Relaxed point defects in Ag8HfNb7O24 (R3)

Each is one defect in a periodic cell, named by the atoms that it adds and removes. Nearby atoms may have rearranged, and its site needn't be the most stable one. Unless it was free, the lattice is the bulk crystal's, which may come from another functional.

One O vacancy (Ag16Hf2Nb14O47), relaxed in r2SCAN:
79
Lattice="5.5324 9.5823 0 5.5324 -9.5823 0 22.1294 12.7764 -9.2876" pbc="T T T"
Nb 24.904 7.986 -9.159
Nb 30.344 8.142 -9.239
Nb 27.64 12.791 -9.149
O 25.34 15.99 -8.293
O 26.037 3.691 -8.177
O 25.293 6.391 -8.209
O 23.361 8.438 -8.181
O 26.117 9.111 -8.226
O 22.481 11.001 -8.228
O 28.004 11.188 -8.207
O 26.074 13.287 -8.185
O 28.858 13.886 -8.235
O 26.053 18.664 -8.219
Ag 22.219 6.393 -8.102
O 28.845 8.463 -8.147
Ag 19.365 11.194 -8.058
Ag 24.859 11.241 -8.1
Ag 22.127 15.883 -8.102
O 23.391 13.612 -7.793
Nb 24.869 14.671 -7.092
Nb 22.143 9.656 -6.871
Nb 19.463 14.302 -6.885
Nb 16.551 9.607 -6.839
O 20.795 1.215 -5.955
O 23.66 5.843 -5.981
O 18.123 6.029 -5.971
O 21.72 7.964 -5.989
O 18.082 10.115 -5.869
O 20.928 10.713 -5.886
O 19.013 12.763 -5.858
O 20.956 14.863 -5.876
Ag 16.902 3.205 -5.753
O 20.706 5.052 -5.773
Ag 24.831 7.9 -5.823
O 16.158 8.059 -5.845
O 23.711 10.086 -5.838
Ag 16.638 12.796 -5.755
Ag 19.374 8.06 -5.691
Hf 22.117 6.37 -4.69
Nb 13.852 1.626 -4.509
Nb 16.577 6.418 -4.504
Nb 13.906 11.016 -4.453
O 17.826 2.178 -3.748
O 14.207 0.014 -3.584
O 15.065 2.736 -3.58
Ag 13.804 4.805 -3.553
O 16.994 4.811 -3.591
O 12.317 7.543 -3.569
O 17.78 7.517 -3.555
O 15.029 12.252 -3.583
O 14.96 -2.683 -3.536
Ag 16.594 0.009 -3.488
O 12.299 2.087 -3.523
O 11.448 4.72 -3.513
Ag 19.38 4.748 -3.542
O 15.022 6.849 -3.542
O 14.291 9.534 -3.476
Ag 11.174 0.021 -3.35
Nb 8.19 -1.616 -2.23
Nb 5.528 3.231 -2.205
Nb 11.097 3.28 -2.221
Nb 8.372 7.915 -2.235
O 9.859 -5.261 -1.264
O 12.686 -0.457 -1.261
O 5.209 1.596 -1.298
O 7.108 3.682 -1.264
O 9.839 4.312 -1.256
O 7.105 -5.93 -1.156
O 7.835 -3.247 -1.25
O 9.802 -1.198 -1.234
O 7.09 -0.493 -1.223
O 10.726 1.638 -1.202
Ag 13.838 1.572 -1.21
O 7.931 6.394 -1.202
Ag 10.967 6.402 -1.214
O 9.879 8.502 -1.24
Ag 8.335 1.615 -1.059
Ag 5.548 6.386 -1.118
Hf 11.064 -0.058 -0.027
